Relaxed structures: P6/mmm VB2(10-12) on Fm-3m TiC(100)

1 cell of VB2(10-12) on 2 of TiC(100), with [1-210] along [011]; the film is strained by +2.5% and +2.3% in the plane and −0.5% along its normal. The learned potential PET-MAD placed the film on the substrate, for up to three pairs of terminations. DFT then relaxed up to 6 Å on each side of the interface, with the rest of the substrate held and the rest of the film rigid, and the same atoms of each slab alone.

The interface (16 B, 12 C, 12 Ti and 8 V atoms), relaxed in r2SCAN+rVV10:
48
Lattice="3.0589 0 0 0 6.1178 0 0 0 35.84" pbc="T T F"
C 3.058 0 6.867
C 3.058 3.059 6.867
Ti 1.528 1.53 6.968
Ti 1.528 4.589 6.968
C 1.528 1.529 9.041
C 1.528 4.588 9.041
Ti 3.058 0.002 9.057
Ti 3.058 3.061 9.057
Ti 1.528 1.532 11.202
C 3.059 3.058 11.194
Ti 1.528 4.591 11.202
C 3.059 6.117 11.194
C 1.529 1.522 13.37
Ti 3.058 3.054 13.355
C 1.529 4.588 13.353
Ti 3.058 6.112 13.352
Ti 1.529 1.527 15.502
C 3.058 3.041 15.507
Ti 1.529 4.576 15.487
C 3.058 6.113 15.548
Ti 3.058 3.004 17.589
C 1.529 4.575 17.633
Ti 3.058 6.096 17.62
C 1.529 1.512 17.785
B 1.529 2.002 19.374
V 1.529 4.352 19.53
B 3.058 2.77 20.05
V 3.058 0.472 20.717
B 3.058 4.293 21.079
B 1.529 5.093 21.526
V 1.529 2.771 21.924
B 1.529 0.508 22.339
B 3.059 1.251 22.777
V 3.058 5.067 23.232
B 3.058 2.764 23.641
B 1.529 3.513 24.065
V 1.529 1.23 24.503
B 1.529 5.034 24.932
B 0 5.79 25.354
V 3.058 3.507 25.787
B 3.058 1.207 26.2
B 1.528 1.985 26.638
V 1.529 5.765 27.035
B 1.528 3.483 27.643
B 3.057 4.224 28.089
V 3.057 1.844 28.257
B 3.058 5.818 28.808
B 1.529 0.522 29.026

The strained slab of P6/mmm VB2(10-12) alone (16 B and 8 V atoms), relaxed in r2SCAN+rVV10:
24
Lattice="3.0589 0 0 0 6.1178 0 0 0 23.04" pbc="T T F"
V 1.53 4.122 6.779
B 1.529 1.922 7.071
B 0 2.622 7.2
V 0 0.465 7.955
B 0 4.255 8.262
B 1.53 5.032 8.722
V 1.53 2.741 9.226
B 1.53 0.439 9.592
B 0 1.201 10.021
V 0 5.008 10.457
B 0 2.717 10.893
B 1.529 3.468 11.321
V 1.53 1.181 11.749
B 1.529 4.985 12.178
B 0 5.741 12.599
V 0 3.458 13.033
B 3.058 1.158 13.446
B 1.529 1.936 13.883
V 1.53 5.716 14.281
B 1.528 3.434 14.889
B 3.058 4.175 15.335
V 3.057 1.795 15.503
B 3.058 5.769 16.054
B 1.53 0.473 16.271

The interface (16 B, 12 C, 12 Ti and 8 V atoms), relaxed in r2SCAN+rVV10:
48
Lattice="3.0589 0 0 0 6.1178 0 0 0 35.84" pbc="T T F"
C 3.058 0 6.967
C 3.058 3.059 6.967
Ti 1.528 1.53 7.068
Ti 1.528 4.589 7.068
C 1.528 1.529 9.14
C 1.528 4.588 9.14
Ti 3.058 0.002 9.157
Ti 3.058 3.061 9.157
Ti 1.528 1.532 11.301
C 3.059 3.058 11.293
Ti 1.528 4.591 11.301
C 3.059 6.117 11.293
Ti 3.058 0.013 13.431
Ti 3.058 3.056 13.445
C 1.529 1.539 13.471
C 1.529 4.588 13.476
Ti 1.529 4.578 15.527
Ti 1.529 1.565 15.59
C 3.058 6.114 15.578
C 3.058 3.092 15.707
Ti 3.058 0.043 17.576
C 1.529 1.493 17.823
Ti 3.058 2.997 17.908
C 1.529 4.756 18.438
B 1.529 0.164 19.207
B 0 0.96 19.71
V 0 4.743 20.103
B 0 2.496 20.414
B 1.529 3.206 20.908
V 1.529 0.885 21.381
B 1.529 4.715 21.804
B 0 5.491 22.211
V 0 3.194 22.66
B 0 0.901 23.078
B 1.529 1.657 23.513
V 1.529 5.489 23.926
B 1.529 3.194 24.365
B 0 3.934 24.793
V 0 1.641 25.232
B 3.058 5.448 25.661
B 1.529 0.088 26.086
V 1.53 3.922 26.46
B 1.527 1.6 26.981
B 3.057 2.365 27.422
V 3.058 0.033 27.734
B 3.057 3.967 28.456
B 1.528 4.681 28.618
V 1.527 2.476 28.913

The strained slab of P6/mmm VB2(10-12) alone (16 B and 8 V atoms), relaxed in r2SCAN+rVV10:
24
Lattice="3.0589 0 0 0 6.1178 0 0 0 23.04" pbc="T T F"
B 1.531 0.035 6.784
B 0.002 0.813 7.017
V 0.002 4.801 7.527
B 0.002 2.418 7.75
B 1.531 3.175 8.165
V 1.531 0.916 8.76
B 1.531 4.691 9.139
B 0.002 5.473 9.579
V 0.002 3.164 10.014
B 0.002 0.88 10.445
B 1.531 1.645 10.868
V 1.531 5.466 11.291
B 1.531 3.175 11.72
B 0.002 3.915 12.148
V 0.002 1.622 12.588
B 0.001 5.429 13.016
B 1.531 0.069 13.442
V 1.532 3.903 13.815
B 1.529 1.581 14.337
B 0 2.345 14.778
V 0.001 0.014 15.089
B 3.059 3.948 15.811
B 1.53 4.662 15.974
V 1.529 2.457 16.269
